Relaxed structures: P63mc AlN(10-10) on Fm-3m SrS(100)

6 cells of AlN(10-10) on 5 of SrS(100), with [1-210] along [001]; the film is strained by +1.0% and −2.9% in the plane and +0.7% along its normal. The learned potential PET-MAD placed the film on the substrate, for up to three pairs of terminations. DFT then relaxed up to 6 Å on each side of the interface, with the rest of the substrate held and the rest of the film rigid, and the same atoms of each slab alone.

The interface (84 Al, 84 N, 30 S and 30 Sr atoms), relaxed in r2SCAN+rVV10:
228
Lattice="4.2603 4.2603 0 -12.7808 8.5205 0 0 0 48" pbc="T T F"
S 0.004 0.003 6.605
S -4.257 4.264 6.605
S 0.004 4.264 6.605
S -8.517 8.524 6.605
S -4.257 8.524 6.605
Sr -2.126 2.133 6.651
Sr 2.134 2.133 6.651
Sr -6.387 6.393 6.651
Sr -2.126 6.393 6.651
Sr -6.387 10.653 6.651
Sr 0.005 0.004 9.593
S -2.127 2.134 9.608
S 2.133 2.134 9.608
Sr -4.255 4.264 9.593
Sr 0.005 4.264 9.593
S -6.387 6.395 9.608
S -2.127 6.395 9.608
Sr -8.516 8.524 9.593
Sr -4.255 8.524 9.593
S -6.387 10.655 9.608
S 0 0 12.615
Sr -2.13 2.13 12.615
Sr 2.13 2.13 12.615
S -4.26 4.26 12.615
S 0 4.26 12.615
Sr -6.39 6.39 12.615
Sr -2.13 6.39 12.615
S -8.521 8.521 12.615
S -4.26 8.521 12.615
Sr -6.39 10.651 12.615
Sr 0 0 15.628
S -2.13 2.13 15.628
S 2.13 2.13 15.628
Sr -4.26 4.26 15.628
Sr 0 4.26 15.628
S -6.39 6.39 15.628
S -2.13 6.39 15.628
Sr -8.521 8.521 15.628
Sr -4.26 8.521 15.628
S -6.39 10.651 15.628
S -4.282 4.279 18.572
Sr -6.391 6.386 18.597
Sr -2.103 6.36 18.585
S -8.485 8.481 18.607
S -4.276 8.531 18.622
Sr -6.424 10.68 18.624
S -0.077 0.071 18.654
Sr -2.187 2.181 18.68
S 0.07 4.184 18.747
Sr -10.598 10.591 18.663
S -2.105 6.367 21.366
Sr -4.277 8.531 21.504
S -6.514 10.771 21.459
Sr -0.094 0.083 21.622
Sr -4.332 4.331 21.669
Sr 0.109 4.14 21.804
Sr -8.431 8.427 21.765
S -10.465 10.451 21.765
S -6.368 6.357 21.88
S -2.305 2.289 21.993
N -0.763 0.698 24.332
Al -3.047 2.985 24.317
N 1.196 3 24.331
N -4.336 4.273 24.261
Al -6.663 6.604 24.275
N -7.951 7.888 24.268
Al -10.305 10.245 24.277
N -5.751 9.944 24.441
N -2.266 6.458 24.486
Al -1.044 5.237 24.721
Al -8.061 12.256 24.683
Al -4.538 8.732 24.767
Al -0.205 2.255 25.182
Al 1.941 4.4 25.183
N -7.16 5.063 25.231
Al -3.768 5.766 25.183
N 0.619 5.754 25.244
N -5.127 7.096 25.239
Al -9.402 7.247 25.161
Al -1.571 7.962 25.177
N -10.722 8.631 25.199
Al -7.311 9.336 25.167
N -8.693 10.658 25.203
N -1.559 3.576 25.25
N 0.228 1.835 27.014
N 2.36 3.968 27.014
N -3.34 5.376 27.032
N -9.001 6.824 27.012
N -1.181 7.535 27.029
N -6.889 8.936 27.015
Al -11.198 9.044 27.04
Al -9.108 11.134 27.041
Al -2.013 4.038 27.064
Al -7.648 5.503 27.052
Al 0.157 6.208 27.061
Al -5.567 7.584 27.056
Al -1.258 1.193 27.937
Al 0.858 3.338 27.927
N -0.489 4.685 27.938
Al -2.687 6.883 27.919
N -4.041 8.237 27.927
Al -8.371 8.306 27.94
Al -6.235 10.431 27.922
N -7.586 11.782 27.923
N -2.6 2.535 27.969
Al -4.82 4.755 27.95
N -6.161 6.096 27.973
N -9.712 9.647 27.962
N -0.841 0.776 29.723
N 1.289 2.906 29.723
Al -3.05 2.985 29.735
N -4.391 4.326 29.723
Al -0.92 5.115 29.735
Al -6.6 6.536 29.735
N -2.261 6.456 29.723
N -7.941 7.877 29.723
Al -4.47 8.666 29.735
N -5.811 10.007 29.723
Al -10.151 10.086 29.735
Al -8.02 12.216 29.735
Al -0.21 2.275 30.648
Al 1.921 4.405 30.648
Al -3.76 5.825 30.648
Al -9.44 7.245 30.648
Al -1.63 7.955 30.648
Al -7.31 9.375 30.648
N -1.551 3.617 30.659
N -7.231 5.037 30.659
N 0.579 5.747 30.659
N -5.101 7.167 30.659
N -10.782 8.587 30.659
N -8.651 10.717 30.659
N 0.224 1.841 32.427
N 2.354 3.971 32.427
Al -1.985 4.051 32.439
N -3.326 5.391 32.427
Al -7.665 5.471 32.439
Al 0.145 6.181 32.439
N -9.007 6.811 32.427
N -1.196 7.522 32.427
Al -5.535 7.601 32.439
N -6.876 8.942 32.427
Al -11.216 9.021 32.439
Al -9.086 11.151 32.439
Al -1.275 1.21 33.352
N -2.616 2.551 33.363
Al 0.856 3.34 33.352
N -0.486 4.682 33.363
Al -4.825 4.76 33.352
N -6.166 6.102 33.363
Al -2.695 6.89 33.352
N -4.036 8.232 33.363
Al -8.375 8.31 33.352
N -9.716 9.652 33.363
Al -6.245 10.44 33.352
N -7.586 11.782 33.363
N -0.841 0.776 35.131
N 1.289 2.906 35.131
Al -3.05 2.985 35.142
N -4.391 4.326 35.131
Al -0.92 5.115 35.142
Al -6.6 6.536 35.142
N -2.261 6.456 35.131
N -7.941 7.877 35.131
Al -4.47 8.666 35.142
N -5.811 10.007 35.131
Al -10.151 10.086 35.142
Al -8.02 12.216 35.142
Al -0.21 2.275 36.056
N -1.551 3.617 36.067
Al 1.921 4.405 36.056
N -7.231 5.037 36.067
N 0.579 5.747 36.067
Al -3.76 5.825 36.056
Al -9.44 7.245 36.056
N -5.101 7.167 36.067
Al -1.63 7.955 36.056
N -10.782 8.587 36.067
Al -7.31 9.375 36.056
N -8.651 10.717 36.067
N 0.228 1.836 37.838
N 2.358 3.966 37.838
N -3.322 5.386 37.838
N -9.002 6.806 37.838
N -1.192 7.516 37.838
N -6.872 8.937 37.838
Al -1.978 4.042 37.852
Al -7.658 5.463 37.852
Al 0.153 6.173 37.852
Al -5.528 7.593 37.852
Al -11.208 9.013 37.852
Al -9.078 11.143 37.852
Al -1.287 1.22 38.718
Al 0.844 3.351 38.718
Al -4.837 4.771 38.718
Al -2.707 6.901 38.718
Al -8.387 8.321 38.718
Al -6.257 10.451 38.718
N -2.617 2.552 38.764
N -0.487 4.682 38.764
N -6.167 6.102 38.764
N -4.037 8.232 38.764
N -9.718 9.652 38.764
N -7.588 11.783 38.764
N -0.823 0.755 40.551
N 1.308 2.885 40.551
Al -3.032 2.964 40.626
N -4.373 4.305 40.551
Al -0.902 5.094 40.626
N -2.243 6.435 40.551
Al -6.582 6.514 40.626
N -7.923 7.855 40.551
Al -4.452 8.644 40.626
N -5.793 9.985 40.551
Al -10.133 10.064 40.626
Al -8.002 12.194 40.626
Al -0.304 2.367 41.218
Al 1.826 4.497 41.218
Al -3.855 5.917 41.218
Al -9.535 7.337 41.218
Al -1.725 8.047 41.218
Al -7.405 9.467 41.218
N -1.537 3.598 41.426
N -7.217 5.018 41.426
N 0.593 5.728 41.426
N -5.087 7.148 41.426
N -10.767 8.568 41.426
N -8.637 10.698 41.426

The strained slab of P63mc AlN(10-10) alone (84 Al and 84 N atoms), relaxed in r2SCAN+rVV10:
168
Lattice="4.2603 4.2603 0 -12.7808 8.5205 0 0 0 30.24" pbc="T T F"
N -0.823 0.754 6.572
N 1.307 2.885 6.571
N -4.373 4.305 6.572
N -2.243 6.435 6.571
N -7.923 7.855 6.572
N -5.793 9.985 6.571
Al -3.143 3.074 6.79
Al -1.013 5.204 6.789
Al -6.693 6.624 6.789
Al -4.563 8.755 6.789
Al -10.243 10.175 6.789
Al -8.113 12.305 6.79
Al -0.187 2.249 7.374
Al 1.943 4.379 7.374
Al -3.737 5.799 7.374
Al -9.418 7.219 7.374
Al -1.607 7.929 7.374
Al -7.288 9.349 7.374
N -1.529 3.591 7.461
N -7.21 5.011 7.461
N 0.601 5.721 7.461
N -5.08 7.141 7.461
N -10.76 8.561 7.461
N -8.63 10.691 7.461
N 0.226 1.836 9.241
N 2.356 3.967 9.241
N -3.324 5.387 9.241
N -9.004 6.807 9.241
N -1.194 7.517 9.241
N -6.874 8.937 9.241
Al -1.991 4.054 9.287
Al -7.672 5.474 9.287
Al 0.139 6.184 9.288
Al -5.542 7.604 9.288
Al -11.222 9.024 9.288
Al -9.092 11.154 9.287
Al -1.264 1.196 10.153
N -2.611 2.543 10.177
Al 0.866 3.327 10.153
Al -4.814 4.747 10.153
N -0.481 4.673 10.177
N -6.161 6.093 10.177
Al -2.684 6.877 10.153
N -4.031 8.223 10.177
Al -8.365 8.297 10.153
N -9.711 9.643 10.177
Al -6.234 10.427 10.153
N -7.581 11.774 10.177
N -0.838 0.771 11.948
N 1.292 2.902 11.948
N -4.389 4.322 11.948
N -2.259 6.452 11.948
N -7.939 7.872 11.948
N -5.809 10.002 11.948
Al -3.047 2.981 11.96
Al -0.917 5.111 11.96
Al -6.598 6.531 11.96
Al -4.468 8.661 11.96
Al -10.148 10.081 11.96
Al -8.018 12.211 11.96
Al -0.207 2.27 12.873
N -1.548 3.612 12.885
Al 1.923 4.4 12.873
N -7.229 5.032 12.885
N 0.582 5.742 12.885
Al -3.757 5.82 12.873
Al -9.438 7.24 12.873
N -5.099 7.162 12.885
Al -1.627 7.95 12.873
N -10.779 8.582 12.885
Al -7.307 9.37 12.873
N -8.649 10.712 12.885
N 0.227 1.836 14.652
Al -1.982 4.046 14.664
N 2.357 3.967 14.652
N -3.324 5.387 14.652
Al -7.663 5.466 14.664
Al 0.148 6.176 14.664
N -9.004 6.807 14.652
N -1.193 7.517 14.652
Al -5.533 7.596 14.664
N -6.874 8.937 14.652
Al -11.213 9.016 14.664
Al -9.083 11.146 14.664
Al -1.272 1.205 15.577
N -2.613 2.547 15.588
Al 0.858 3.335 15.577
N -0.483 4.677 15.588
Al -4.822 4.755 15.577
N -6.164 6.097 15.588
Al -2.692 6.885 15.577
N -4.034 8.227 15.588
Al -8.373 8.305 15.577
N -9.714 9.647 15.588
Al -6.242 10.435 15.577
N -7.584 11.777 15.588
N -0.838 0.771 17.356
N 1.292 2.902 17.356
Al -3.047 2.981 17.368
N -4.389 4.322 17.356
Al -0.917 5.111 17.368
Al -6.598 6.531 17.368
N -2.259 6.452 17.356
N -7.939 7.872 17.356
Al -4.468 8.661 17.368
N -5.809 10.002 17.356
Al -10.148 10.081 17.368
Al -8.018 12.211 17.368
Al -0.207 2.27 18.281
N -1.548 3.612 18.292
Al 1.923 4.4 18.281
N -7.229 5.032 18.292
N 0.582 5.742 18.292
Al -3.757 5.82 18.281
Al -9.438 7.24 18.281
N -5.099 7.162 18.292
Al -1.627 7.95 18.281
N -10.779 8.582 18.292
Al -7.307 9.37 18.281
N -8.649 10.712 18.292
N 0.231 1.831 20.063
Al -1.975 4.038 20.078
N 2.361 3.961 20.063
N -3.319 5.382 20.063
Al -7.655 5.458 20.078
Al 0.155 6.168 20.078
N -9 6.802 20.063
N -1.189 7.512 20.063
Al -5.525 7.588 20.078
N -6.87 8.932 20.063
Al -11.206 9.008 20.078
Al -9.075 11.138 20.078
Al -1.284 1.216 20.943
Al 0.846 3.346 20.943
Al -4.834 4.766 20.943
Al -2.704 6.896 20.943
Al -8.384 8.316 20.943
Al -6.254 10.446 20.943
N -2.615 2.547 20.99
N -0.485 4.677 20.99
N -6.165 6.098 20.99
N -4.035 8.228 20.99
N -9.715 9.648 20.99
N -7.585 11.778 20.99
N -0.82 0.75 22.776
N 1.31 2.88 22.776
N -4.37 4.3 22.776
N -2.24 6.43 22.776
N -7.92 7.851 22.776
N -5.79 9.981 22.776
Al -3.03 2.959 22.851
Al -0.899 5.089 22.851
Al -6.58 6.51 22.851
Al -4.45 8.64 22.851
Al -10.13 10.06 22.851
Al -8 12.19 22.851
Al -0.302 2.362 23.443
Al 1.828 4.492 23.443
Al -3.852 5.912 23.443
Al -9.533 7.332 23.443
Al -1.722 8.043 23.443
Al -7.402 9.463 23.443
N -1.534 3.593 23.651
N -7.215 5.013 23.651
N 0.596 5.723 23.651
N -5.084 7.143 23.651
N -10.765 8.563 23.651
N -8.635 10.693 23.651
